Relaxed structures from a DFT study of these cases:
- an O vacancy near the interface of amorphous Al2O3 on amorphous InGa3Zn2O8
- an O vacancy with added N near the interface of amorphous Al2O3 on amorphous InGa3Zn2O8

They can include metastable forms and reference structures, such as a clean host or a free molecule. Learned potentials proposed many of the starting structures, and made any amorphous part.

A periodic cell (Al52Ga30In10NO157Zn20, charge -1), relaxed in r2SCAN:
270
Lattice="11 0 0 0 11 0 0 0 25.3497" pbc="T T T"
Ga 8.349 3.897 0.217
O 7.854 9.363 0.237
O 0.269 9.897 0.274
In 2.49 3.896 0.43
Zn 7.576 0.327 0.713
Zn 3.583 0.691 0.689
O 5.61 7.184 0.759
Ga 9.575 9.078 0.937
Ga 5.524 5.22 0.951
Ga 3.41 7.333 0.995
O 3.667 5.464 1.147
O 5.76 3.183 1.196
O 8.939 5.452 1.162
O 1.496 7.724 1.199
In 10.976 6.176 1.27
O 8.971 2.811 1.591
O 2.968 2.297 1.688
Zn 10.917 2.847 1.707
O 3.285 10.099 1.711
O 0.348 0.964 1.765
Zn 1.429 9.733 1.896
O 8.991 10.549 2.132
O 6.282 0.343 2.176
O 0.775 4.442 2.339
O 9.873 7.793 2.346
Ga 6.051 2.09 2.607
O 6.013 5.489 2.782
Zn 8.307 6.408 2.772
O 3.921 7.816 2.758
O 7.261 8 3.085
Ga 10.288 0.359 3.19
Zn 8.705 3.693 3.25
Ga 5.623 7.278 3.269
Ga 3.851 9.846 3.429
Ga 2.835 2.007 3.472
In 7.301 10.012 3.478
O 0.404 9.831 3.622
O 4.665 2.523 3.862
O 7.313 2.454 3.901
Zn 4.801 4.56 3.91
O 0.967 6.699 3.856
Ga 10.745 8.064 3.968
O 2.877 0.33 4.119
Ga 1.282 4.792 4.09
O 10.05 1.878 4.277
O 8.741 5.245 4.295
Zn 2.817 7.111 4.305
O 5.424 9.749 4.37
O 1.774 2.934 4.606
O 3.126 5.193 4.653
O 8.738 10.685 4.888
O 2.964 8.891 5.015
O 5.17 7.199 5.11
Ga 8.344 1.533 5.177
Zn 1.643 10.341 5.163
Ga 5.507 2.429 5.564
O 5.943 4.234 5.608
O 10.106 8.011 5.656
O 0.561 4.711 5.844
Zn 10.729 2.918 5.909
Ga 4.63 8.825 5.941
O 6.676 1.091 6.019
In 7.855 4.985 6.212
Zn 4.848 5.846 6.378
O 8.769 2.868 6.473
In 2.47 3.843 6.556
Zn 10.832 6.356 6.646
O 4.082 2.41 6.746
In 9.229 9.601 6.696
O 0.708 10.278 6.785
O 4.564 10.427 6.955
O 7.191 9.179 7.188
Ga 6.341 10.791 7.332
O 0.99 2.485 7.485
O 9.252 5.735 7.469
O 6.372 6.006 7.6
O 1.414 7.061 7.557
O 3.701 5.077 7.711
O 4.282 8.035 7.738
Zn 1.524 0.627 7.881
Ga 0.976 8.76 7.908
O 9.033 0.296 8.02
Ga 4.512 1.916 8.465
In 8.114 2.205 8.467
O 10.198 8.881 8.499
O 6.203 1.162 8.621
Zn 3.014 6.693 8.722
In 6.264 7.807 8.734
Ga 3.931 9.77 8.653
O 3.235 0.708 8.906
Ga 5.52 4.82 8.92
O 7.199 4.001 9.053
O 2.153 9.458 9.107
Ga 0.453 2.768 9.303
Zn 8.882 5.139 9.251
O 9.708 3.228 9.491
O 5.582 9.684 9.554
O 0.404 0.869 9.732
O 4.561 3.304 9.652
Ga 9.727 10.94 9.749
O 1.734 3.997 9.807
O 4.894 6.291 9.898
O 7.88 7.237 9.913
Ga 9.581 7.903 9.929
O 10.265 6.259 10.268
Zn 2.192 0.114 10.53
Zn 6.355 0.222 10.528
O 8.297 0.987 10.472
O 2.371 6.966 10.751
Ga 3.174 3.343 10.86
O 9.844 9.482 10.971
In 0.909 5.456 11.176
O 2.453 1.82 11.569
In 9.122 2.597 11.618
O 3.224 9.897 11.575
Zn 7.802 6.29 11.687
Ga 4.327 6.399 11.7
O 5.367 1.161 11.821
O -0.001 3.566 11.883
Ga 2.307 8.41 12.024
O 8.3 4.5 12.121
O 3.525 4.685 12.078
O 6.033 6.868 12.309
O 10.277 1.139 12.784
Ga 1.083 1.552 12.817
Ga 9.848 9.084 12.803
O 8.508 7.811 12.88
Zn 3.984 0.141 12.962
O 0.655 8.333 13.008
O 3.521 7.465 13.071
Ga 6.111 1.962 13.29
O 0.604 5.645 13.275
O 1.895 0.069 13.537
O 7.993 2.143 13.543
O 6.034 3.788 13.536
Ga 6.714 8.137 13.475
Al 10.986 4.056 13.598
O 6.543 9.924 13.596
Zn 4.2 4.202 13.835
Al 7.819 4.153 13.803
O 1.178 2.867 14.072
Al 0.692 7.042 14.282
O 9.703 10.064 14.348
Ga 9.363 0.991 14.502
N 5.067 1.092 14.621
O 9.526 4.002 14.578
O 7.529 5.703 14.73
Al 3.752 7.491 14.882
O 4.205 5.717 15.095
O 5.762 7.627 15.076
O 3.313 9.305 15.11
Al 6.344 10.816 15.079
Al 1.978 10.494 15.157
O 2.067 6.78 15.296
O 10.308 7.301 15.319
O 3.176 3.454 15.454
Al 5.916 5.781 15.666
O 7.928 0.406 15.761
Al 1.345 2.541 15.834
Al 8.71 6.545 15.811
Al 9.948 9.037 15.811
O 10.531 1.872 15.888
Al 4.122 2.021 15.884
Al 2.561 5.125 15.903
O 2.437 1.058 15.959
O 8.299 8.336 16.066
O 0.625 9.749 16.076
O 0.799 4.283 16.195
Al 9.853 3.58 16.386
O 5.717 9.855 16.432
O 5.905 4.206 16.464
Al 6.621 8.314 16.689
Al 4.064 9.4 16.735
O 8.195 2.815 16.94
O 9.006 5.164 16.931
O 4.074 7.687 17.016
O 6.831 6.527 17.123
Al 7.994 1.151 17.382
Al 7.355 4.301 17.364
O 4.301 1.815 17.606
O 2.666 5.313 17.646
O 2.87 10.234 17.618
O 1.562 2.493 17.803
Al 1.118 9.616 17.814
Al 2.675 1.014 18.053
Al 2.925 6.986 18.149
O 10.343 3.461 18.247
Al 1.19 4.35 18.214
O 1.463 7.955 18.231
O 10.284 9.116 18.232
O 6.59 0.624 18.319
O 9.39 0.766 18.444
O 6.911 8.634 18.435
O 0.943 0.212 18.639
Al 10.931 1.802 18.577
O 0.155 5.748 18.596
Al 7.306 6.907 18.872
Al 9.5 5.069 18.954
Al 10.804 7.447 18.974
O 7.564 4.772 19.067
O 9.038 6.885 19.091
Al 5.194 1.573 19.155
Al 6.437 10.11 19.387
Al 9.495 10.242 19.388
O 3.448 0.963 19.727
O 4.787 9.38 19.671
O 3.518 6.831 19.788
O 1.916 4.247 20.026
O 6.027 6.479 20.037
O 5.995 2.937 20.09
O 0.494 1.892 20.295
O 7.999 10.079 20.271
Al 1.021 0.152 20.529
Al 6.214 4.734 20.468
O 5.774 0.495 20.615
Al 4.959 7.84 20.637
O 2.156 9.752 20.612
O 9.828 4.716 20.686
O 0.242 7.505 20.696
Al 3.839 10.484 20.708
Al 2.981 5.486 20.773
O 10.467 10.353 20.829
Al 1.361 3.057 21.223
Al 6.604 1.866 21.448
O 4.423 4.626 21.366
Al 0.102 5.828 21.535
Al 1.789 8.144 21.542
O 6.29 8.554 21.665
O 1.867 6.242 21.915
O 3.649 8.213 21.898
Al 7.652 9.547 21.924
O 8.287 2.344 21.967
O 7.231 4.894 22.01
Al 8.914 4.216 22.14
O 2.738 2.464 22.248
O 1.073 0.39 22.321
O 0.481 3.993 22.397
O 3.982 10.94 22.507
Al 10.676 10.17 22.629
Al 4.179 3.423 22.65
O 9.15 9.045 22.749
O 5.673 2.483 22.831
O 9.85 6.035 22.787
O 7.159 0.072 22.886
Al 2.549 0.847 23.061
O 0.872 8.815 23.052
Al 6.624 5.77 23.438
Al 8.478 1.341 23.45
O 5.047 6.381 23.47
Al 4.274 7.912 23.488
Al 9.303 7.465 23.573
Al 5.439 10.799 23.551
O 9.986 0.476 23.894
O 9.295 3.772 23.931
Al 0.061 3.98 24.07
O 7.63 7.103 24.059
O 5.429 9.142 24.183
O 4.074 3.499 24.418
O 2.939 8.013 24.64
O 2.139 0.583 24.719
Al 5.734 2.608 24.757
O 6.676 4.574 24.819
Al 1.111 8.383 24.792
O 5.144 0.883 24.904
O 7.557 1.92 24.862
O 0.947 5.171 25.009
O 10.32 7.696 25.014
O 0.526 2.605 25.089
Al 6.636 8.193 25.088
Al 0.422 0.759 25.236

A periodic cell (Al52Ga30In10NO157Zn20, charge +1), relaxed in HSE06:
270
Lattice="11 0 0 0 11 0 0 0 25.3497" pbc="T T T"
Ga 8.389 3.929 0.217
O 7.884 9.369 0.212
O 0.293 9.902 0.278
In 2.552 3.89 0.407
Zn 7.545 0.312 0.695
Zn 3.621 0.668 0.666
O 5.625 7.188 0.686
Ga 5.561 5.24 0.945
Ga 9.597 9.086 0.919
Ga 3.457 7.325 0.981
O 3.704 5.459 1.122
O 8.963 5.483 1.144
O 5.812 3.189 1.194
In 10.991 6.19 1.229
O 1.529 7.714 1.178
O 8.996 2.85 1.599
Zn 10.941 2.878 1.65
O 0.359 0.993 1.739
O 2.988 2.288 1.664
O 3.29 10.119 1.748
Zn 1.448 9.684 1.891
O 8.982 10.539 2.139
O 6.284 0.352 2.188
O 0.755 4.477 2.326
O 9.875 7.795 2.313
Ga 6.043 2.096 2.61
O 5.993 5.509 2.785
Zn 8.307 6.404 2.758
O 3.941 7.803 2.751
Ga 10.293 0.382 3.12
O 7.251 7.989 3.099
Zn 8.676 3.666 3.269
Ga 5.619 7.281 3.335
Ga 2.817 1.998 3.443
Ga 3.848 9.872 3.458
In 7.28 9.996 3.454
O 0.364 9.829 3.587
O 4.641 2.539 3.842
O 7.271 2.448 3.942
Zn 4.756 4.579 3.89
O 0.919 6.717 3.888
Ga 10.69 8.077 3.956
Ga 1.243 4.808 4.066
O 2.861 0.344 4.15
O 9.985 1.806 4.29
O 8.686 5.228 4.306
Zn 2.778 7.119 4.252
O 5.415 9.718 4.386
O 1.746 2.94 4.557
O 3.082 5.201 4.655
O 2.939 8.888 4.998
O 8.58 10.65 4.963
Zn 1.585 10.307 5.111
Ga 8.281 1.496 5.206
O 5.146 7.176 5.158
Ga 5.449 2.446 5.545
O 5.869 4.249 5.626
O 10.003 8.001 5.631
Zn 10.671 2.883 5.845
O 0.488 4.668 5.801
Ga 4.586 8.793 5.948
O 6.604 1.141 6.094
In 7.775 4.943 6.185
Zn 4.758 5.838 6.436
O 8.72 2.831 6.508
In 2.411 3.833 6.488
Zn 10.692 6.295 6.554
O 4.011 2.404 6.714
In 9.068 9.538 6.697
O 0.542 10.255 6.69
O 4.496 10.381 6.968
O 7.053 9.139 7.237
Ga 6.265 10.781 7.312
O 0.928 2.44 7.429
O 9.129 5.709 7.47
O 1.242 7.017 7.493
Zn 1.481 0.571 7.715
O 3.561 5.049 7.734
O 6.259 5.958 7.698
O 4.168 7.972 7.762
Ga 0.788 8.711 7.777
O 8.833 0.233 8.071
Ga 4.4 1.854 8.413
In 8.007 2.171 8.487
O 10.05 8.83 8.509
Ga 3.811 9.711 8.627
O 6.087 1.099 8.669
Zn 2.78 6.631 8.703
In 6.115 7.779 8.777
O 3.1 0.678 8.854
O 1.996 9.457 8.888
Ga 5.41 4.779 8.963
O 7.087 3.931 9.1
Ga 0.332 2.699 9.183
Zn 8.729 5.064 9.212
O 4.447 3.236 9.613
O 9.626 3.186 9.564
O 5.389 9.613 9.631
O 0.211 0.849 9.699
Ga 9.57 10.887 9.762
O 1.525 3.93 9.861
O 4.772 6.188 10.028
O 7.675 7.356 10.049
Ga 9.408 7.891 9.954
Zn 1.845 10.972 10.309
Zn 6.284 0.146 10.475
O 9.881 6.185 10.473
O 8.204 0.956 10.565
O 1.909 6.844 10.613
Ga 3.036 3.328 10.767
O 9.773 9.458 11.011
In 0.594 5.34 11.228
O 2.832 9.734 11.334
O 2.451 1.717 11.479
In 9.146 2.533 11.684
Ga 4.426 6.158 11.839
Zn 7.881 6.213 11.753
Ga 2.088 8.192 11.863
O 5.371 0.729 12.068
O 0 3.483 12.149
O 3.566 4.475 12.121
O 8.153 4.329 12.199
Zn 3.618 0.098 12.422
O 6.072 6.683 12.52
Ga 1.086 1.583 12.764
O 10.332 1.06 12.865
O 3.478 7.427 12.864
O 8.439 7.887 12.942
Ga 9.825 9.13 12.871
O 0.561 8.328 13.053
O 0.532 5.68 13.346
O 1.988 0.109 13.513
Ga 6.345 1.111 13.547
Ga 6.7 8.142 13.505
O 8.006 1.961 13.643
Zn 3.603 3.415 13.754
Al 7.932 3.962 13.907
Al 0.194 4.062 13.919
O 6.726 10.11 13.883
O 1.569 2.846 14.014
O 6.108 3.793 14.125
Al 0.585 7.085 14.364
N 5.338 2.562 14.464
O 9.653 10.047 14.489
Ga 9.539 1.014 14.62
O 9.57 3.826 14.603
Al 3.709 7.46 14.651
O 7.621 5.609 14.774
O 4.083 5.668 14.867
O 5.726 7.509 15.028
O 3.418 9.272 15.048
Al 5.838 5.497 15.1
Al 2.082 10.515 15.128
O 2.061 6.912 15.275
O 10.228 7.359 15.467
Al 7.326 10.033 15.536
O 3.165 3.541 15.773
O 0.787 4.347 15.803
Al 2.518 5.235 15.848
O 10.681 1.93 15.912
Al 1.544 2.562 15.878
Al 8.603 6.621 15.942
O 8.222 0.439 16.004
O 2.406 1.004 16.026
O 8.146 8.515 16.034
Al 10.048 9.078 16.038
O 0.76 9.717 16.02
Al 4.766 3.002 16.265
Al 9.911 3.612 16.411
O 5.852 9.763 16.457
O 5.798 4.392 16.605
Al 4.169 9.44 16.642
O 9.139 5.203 16.936
Al 6.24 8.023 16.916
O 8.128 2.948 16.955
O 7.099 6.472 17.173
O 4.349 7.755 17.178
Al 7.41 4.557 17.357
Al 8.06 1.302 17.541
O 4.506 1.961 17.61
O 2.664 5.42 17.596
O 3.021 10.243 17.584
O 1.684 2.621 17.797
Al 1.281 9.685 17.75
Al 2.847 1.074 17.894
O 10.306 9.18 18.04
O 10.458 3.504 18.204
Al 3.042 7.051 18.186
O 1.563 8.024 18.217
O 6.67 0.61 18.356
Al 1.365 4.391 18.397
O 9.496 0.893 18.506
Al 0.071 1.851 18.546
O 6.901 8.534 18.517
O 1.046 0.256 18.569
O 0.28 5.764 18.602
Al 9.618 5.095 18.947
Al 7.454 6.892 19.005
Al 10.937 7.468 18.959
O 7.672 4.846 19.097
O 9.191 6.934 19.091
Al 5.301 1.573 19.2
Al 9.597 10.308 19.328
Al 6.498 10.066 19.439
O 3.565 0.98 19.623
O 4.827 9.396 19.667
O 3.607 6.822 19.807
O 6.122 2.938 20.114
O 2.043 4.28 20.094
O 6.105 6.467 20.095
O 0.629 1.931 20.249
O 8.115 10.11 20.212
Al 1.121 0.183 20.477
Al 6.293 4.726 20.526
O 5.848 0.496 20.64
Al 5.048 7.871 20.643
O 2.247 9.793 20.591
O 9.935 4.739 20.671
O 0.365 7.534 20.67
Al 3.918 10.529 20.676
O 10.586 10.341 20.75
Al 3.093 5.529 20.864
Al 1.442 3.062 21.261
O 4.512 4.607 21.394
Al 6.713 1.851 21.483
Al 0.187 5.863 21.541
Al 1.877 8.192 21.547
O 6.404 8.65 21.557
O 3.726 8.231 21.891
Al 7.762 9.614 21.885
O 8.388 2.37 21.972
O 7.324 4.899 22.03
O 1.937 6.277 21.951
Al 9.016 4.249 22.144
O 1.127 0.434 22.268
O 2.812 2.463 22.255
O 0.536 4.006 22.399
O 4.039 10.967 22.478
Al 10.758 10.2 22.585
Al 4.263 3.396 22.661
O 9.238 9.077 22.705
O 7.244 0.122 22.847
O 5.752 2.468 22.843
O 9.906 6.064 22.753
Al 2.599 0.838 23.047
O 0.949 8.86 23.037
Al 6.688 5.779 23.439
O 5.124 6.419 23.393
Al 8.568 1.385 23.463
Al 9.358 7.495 23.54
Al 4.319 7.927 23.492
Al 5.506 10.827 23.506
O 10.065 0.491 23.865
O 9.358 3.794 23.941
O 7.688 7.129 24.021
Al 0.122 3.974 24.072
O 5.496 9.162 24.12
O 4.14 3.486 24.417
O 2.987 8.03 24.639
O 2.178 0.551 24.692
Al 5.797 2.6 24.767
O 6.719 4.597 24.824
Al 1.153 8.402 24.78
O 5.211 0.868 24.898
O 7.617 1.924 24.864
O 1 5.155 25.013
O 10.37 7.714 24.979
Al 6.675 8.2 25.046
O 0.592 2.596 25.067
Al 0.469 0.754 25.222

A periodic cell (Al52Ga30In10NO157Zn20, net moment 1 μB), relaxed in HSE06:
270
Lattice="11 0 0 0 11 0 0 0 25.3497" pbc="T T T"
Ga 8.365 3.943 0.221
O 7.86 9.363 0.218
O 0.27 9.9 0.273
In 2.524 3.899 0.402
Zn 7.526 0.304 0.698
Zn 3.579 0.683 0.667
O 5.603 7.194 0.698
Ga 5.535 5.242 0.944
Ga 9.576 9.084 0.921
Ga 3.436 7.336 0.975
O 3.679 5.468 1.113
O 8.941 5.495 1.144
O 5.783 3.187 1.195
In 10.972 6.191 1.231
O 1.507 7.716 1.168
O 8.976 2.864 1.595
O 0.331 0.993 1.731
O 2.962 2.305 1.668
Zn 10.925 2.88 1.655
O 3.273 10.123 1.739
Zn 1.43 9.692 1.883
O 8.971 10.54 2.138
O 6.275 0.355 2.193
O 0.735 4.484 2.337
O 9.87 7.8 2.322
Ga 6.042 2.101 2.612
O 3.924 7.819 2.745
O 5.981 5.519 2.778
Zn 8.298 6.417 2.769
Ga 10.279 0.386 3.13
O 7.24 8.004 3.095
Zn 8.678 3.677 3.275
Ga 5.605 7.296 3.315
Ga 3.842 9.882 3.449
Ga 2.823 2.024 3.453
In 7.28 10.01 3.471
O 0.368 9.843 3.586
O 7.279 2.45 3.934
O 4.649 2.548 3.853
Zn 4.771 4.584 3.906
O 0.941 6.735 3.885
Ga 10.704 8.086 3.958
O 2.865 0.362 4.133
Ga 1.254 4.825 4.072
O 9.999 1.835 4.282
O 8.684 5.242 4.305
Zn 2.796 7.14 4.287
O 5.411 9.747 4.379
O 1.755 2.961 4.57
O 3.095 5.214 4.658
O 8.617 10.673 4.948
O 2.947 8.92 5.008
O 5.126 7.213 5.14
Zn 1.593 10.343 5.11
Ga 8.298 1.517 5.208
Ga 5.47 2.456 5.56
O 5.897 4.261 5.619
O 10.027 8.026 5.633
O 0.515 4.7 5.813
Zn 10.692 2.912 5.865
Ga 4.602 8.843 5.957
O 6.63 1.151 6.099
In 7.799 4.975 6.208
Zn 4.795 5.864 6.419
O 8.745 2.851 6.499
In 2.432 3.867 6.511
Zn 10.741 6.339 6.585
O 4.038 2.446 6.735
In 9.11 9.576 6.704
O 0.582 10.301 6.698
O 4.532 10.433 6.976
O 7.091 9.176 7.226
O 0.957 2.48 7.447
Ga 6.299 10.817 7.368
O 9.181 5.721 7.465
O 1.317 7.067 7.481
O 3.611 5.091 7.731
O 6.302 6.008 7.655
Zn 1.498 0.607 7.766
O 4.218 8.039 7.77
Ga 0.854 8.759 7.782
O 8.862 0.26 8.087
Ga 4.438 1.924 8.445
In 8.045 2.214 8.493
O 10.113 8.858 8.477
O 6.122 1.168 8.685
Zn 2.864 6.696 8.705
Ga 3.862 9.777 8.652
In 6.174 7.823 8.771
O 3.15 0.731 8.876
O 2.043 9.516 8.911
Ga 5.452 4.832 8.951
O 7.127 3.99 9.063
Ga 0.377 2.743 9.22
Zn 8.79 5.123 9.236
O 9.658 3.22 9.537
O 4.485 3.302 9.649
O 5.479 9.7 9.614
O 0.262 0.875 9.697
Ga 9.6 10.944 9.792
O 1.606 3.956 9.857
Ga 9.499 7.916 9.923
O 4.859 6.294 9.967
O 7.779 7.323 9.967
Zn 1.931 0.044 10.358
O 10.068 6.241 10.363
Zn 6.302 0.242 10.55
O 8.226 1.02 10.561
O 2.108 6.905 10.644
Ga 3.084 3.35 10.836
O 9.788 9.48 10.994
In 0.725 5.4 11.204
O 2.981 9.797 11.34
O 2.449 1.747 11.514
In 9.168 2.599 11.684
Zn 7.852 6.308 11.726
Ga 4.441 6.35 11.771
Ga 2.208 8.275 11.905
O 5.334 1.025 12.041
O 10.992 3.549 12.066
O 8.23 4.462 12.133
O 3.566 4.655 12.057
O 6.087 6.878 12.414
Zn 3.696 0.153 12.513
O 10.315 1.067 12.822
Ga 1.094 1.538 12.809
Ga 9.858 9.101 12.85
O 3.511 7.467 12.985
O 8.521 7.823 12.965
O 0.636 8.331 12.994
O 0.665 5.651 13.306
Ga 6.188 1.879 13.397
O 2.009 0.071 13.529
Ga 6.757 8.198 13.543
O 8.046 2.111 13.606
O 6.027 3.707 13.633
Al 0.143 4.065 13.827
Zn 4.151 4.138 13.795
Al 7.842 4.104 13.818
O 6.59 9.985 13.773
O 1.367 2.806 14.054
Al 0.722 7.073 14.28
O 9.722 10.026 14.436
Ga 9.462 0.954 14.574
O 9.542 4.032 14.597
O 7.517 5.609 14.807
Al 3.767 7.508 14.828
O 4.217 5.713 15.03
N 5.552 1.386 15.148
O 5.793 7.604 15.105
O 3.42 9.311 15.107
Al 2.061 10.488 15.165
O 2.112 6.828 15.276
O 10.357 7.294 15.336
Al 6.536 10.779 15.308
O 3.296 3.465 15.536
Al 5.895 5.798 15.633
Al 8.798 6.5 15.737
Al 1.501 2.527 15.829
O 8.095 0.384 15.909
O 10.572 1.916 15.879
O 0.836 4.306 15.911
Al 2.538 5.154 15.867
Al 9.989 9.006 15.941
O 0.718 9.674 16.039
O 2.355 0.979 16.056
O 8.306 8.224 16.101
Al 4.772 2.758 16.247
Al 9.87 3.581 16.38
O 5.853 4.149 16.503
O 5.793 9.78 16.532
Al 6.64 8.203 16.758
Al 4.123 9.356 16.755
O 9.055 5.194 16.938
O 8.16 2.884 16.955
O 4.105 7.644 17.023
O 6.754 6.377 17.186
Al 7.388 4.436 17.364
Al 8.035 1.223 17.477
O 2.648 5.314 17.612
O 2.958 10.21 17.639
O 4.357 2.004 17.737
O 1.62 2.577 17.777
Al 1.207 9.633 17.772
Al 2.758 1.038 17.936
O 10.28 9.132 18.107
O 10.406 3.487 18.201
Al 2.937 6.981 18.154
O 1.483 7.969 18.237
O 6.611 0.627 18.339
Al 1.268 4.349 18.334
O 9.45 0.834 18.472
Al 0.009 1.821 18.532
O 6.931 8.534 18.485
O 0.987 0.228 18.578
O 0.21 5.746 18.598
Al 7.342 6.834 18.947
Al 9.556 5.073 18.956
Al 10.839 7.451 18.959
O 7.601 4.79 19.088
O 9.086 6.877 19.088
Al 5.218 1.557 19.243
Al 9.554 10.27 19.336
Al 6.465 10.066 19.399
O 4.803 9.362 19.636
O 3.472 0.922 19.694
O 3.553 6.801 19.777
O 6.057 2.913 20.149
O 1.969 4.256 20.066
O 6.051 6.44 20.101
O 0.564 1.91 20.245
O 8.062 10.103 20.216
Al 1.083 0.164 20.47
Al 6.234 4.7 20.532
O 5.809 0.466 20.635
Al 4.998 7.839 20.624
O 2.177 9.738 20.586
O 9.871 4.71 20.679
O 0.271 7.505 20.679
Al 3.853 10.451 20.684
Al 3.029 5.498 20.819
O 10.533 10.342 20.765
Al 1.394 3.043 21.241
O 4.452 4.599 21.391
Al 6.668 1.817 21.491
Al 0.131 5.835 21.53
Al 1.81 8.154 21.529
O 6.343 8.618 21.572
O 1.889 6.26 21.921
O 3.681 8.222 21.871
Al 7.704 9.59 21.878
O 8.341 2.355 21.979
O 7.271 4.883 22.036
Al 8.958 4.223 22.147
O 1.098 0.41 22.265
O 2.767 2.455 22.254
O 0.501 3.991 22.392
O 3.997 10.934 22.482
Al 10.716 10.187 22.58
Al 4.218 3.385 22.657
O 9.186 9.067 22.707
O 7.197 0.112 22.843
O 5.706 2.449 22.848
O 9.87 6.042 22.766
Al 2.565 0.828 23.037
O 0.9 8.836 23.032
Al 6.65 5.778 23.439
O 5.084 6.414 23.409
Al 8.528 1.369 23.465
Al 9.327 7.485 23.538
Al 4.289 7.93 23.472
Al 5.463 10.821 23.51
O 10.029 0.483 23.865
O 9.321 3.78 23.942
O 7.655 7.123 24.022
Al 0.086 3.974 24.064
O 5.465 9.157 24.124
O 4.107 3.485 24.416
O 2.961 8.035 24.627
O 2.145 0.557 24.688
Al 5.762 2.59 24.768
O 6.692 4.599 24.828
Al 1.124 8.399 24.773
O 5.169 0.862 24.901
O 7.58 1.909 24.866
O 0.967 5.154 25.009
O 10.338 7.712 24.981
Al 6.648 8.198 25.046
O 0.559 2.599 25.064
Al 0.436 0.756 25.216
